Relaxed crystal structures

BaAu3Ge (I4mm), relaxed in r2SCAN:
{"group": "I4mm", "cell": {"a": 4.799, "c": 10.193}, "sites": [["Ba", "2a", 0, 0, 0], ["Au", "2a", 0, 0, 0.3971], ["Au", "4b", 0, 0.5, 0.241], ["Ge", "2a", 0, 0, 0.6478]]}

AcAu3Si (I4mm), relaxed in r2SCAN:
{"group": "I4mm", "cell": {"a": 4.626, "c": 10.242}, "sites": [["Ac", "2a", 0, 0, 0], ["Au", "2a", 0, 0, 0.409], ["Au", "4b", 0, 0.5, 0.2397], ["Si", "2a", 0, 0, 0.6447]]}

BaCdSn3 (I4mm), relaxed in r2SCAN:
{"group": "I4mm", "cell": {"a": 5.287, "c": 11.09}, "sites": [["Ba", "2a", 0, 0, 0], ["Cd", "2a", 0, 0, 0.3671], ["Sn", "2a", 0, 0, 0.6215], ["Sn", "4b", 0, 0.5, 0.2497]]}

AcAu3Ge (I4mm), relaxed in r2SCAN:
{"group": "I4mm", "cell": {"a": 4.703, "c": 10.233}, "sites": [["Ac", "2a", 0, 0, 0], ["Au", "2a", 0, 0, 0.3963], ["Au", "4b", 0, 0.5, 0.2428], ["Ge", "2a", 0, 0, 0.6396]]}

BaAu3Si (I4mm), relaxed in r2SCAN:
{"group": "I4mm", "cell": {"a": 4.715, "c": 10.184}, "sites": [["Ba", "2a", 0, 0, 0], ["Au", "2a", 0, 0, 0.4111], ["Au", "4b", 0, 0.5, 0.2382], ["Si", "2a", 0, 0, 0.653]]}
